Relaxed crystal structures

Sc2Ni3P4 (P-4m2), relaxed in r2SCAN:
{"group": "P-4m2", "cell": {"a": 3.696, "c": 9.156}, "sites": [["Sc", "2g", 0, 0.5, 0.2598], ["Ni", "1a", 0, 0, 0], ["Ni", "1b", 0.5, 0.5, 0], ["Ni", "1c", 0.5, 0.5, 0.5], ["P", "2g", 0, 0.5, 0.6258], ["P", "2g", 0, 0.5, 0.8664]]}

Sc2Ni3P4 (Cmce), relaxed in r2SCAN:
{"group": "Cmce", "cell": {"a": 5.18, "b": 13.934, "c": 6.706}, "sites": [["Sc", "8f", 0, 0.113, 0.5876], ["Ni", "4a", 0, 0, 0], ["Ni", "8e", 0.25, 0.2114, 0.25], ["P", "8e", 0.25, 0.0487, 0.25], ["P", "8f", 0, 0.1935, 0.9525]]}

Mo2Ni6P3 (Pmmn), relaxed in r2SCAN:
{"group": "Pmmn", "origin": 2, "cell": {"a": 3.489, "b": 12.842, "c": 5.649}, "sites": [["Mo", "4e", 0.25, 0.082, 0.1168], ["Ni", "2a", 0.25, 0.25, 0.7248], ["Ni", "2b", 0.25, 0.75, 0.9404], ["Ni", "4e", 0.25, 0.0397, 0.6367], ["Ni", "4e", 0.25, 0.6515, 0.5501], ["P", "2a", 0.25, 0.25, 0.3251], ["P", "4e", 0.25, 0.6124, 0.178]]}
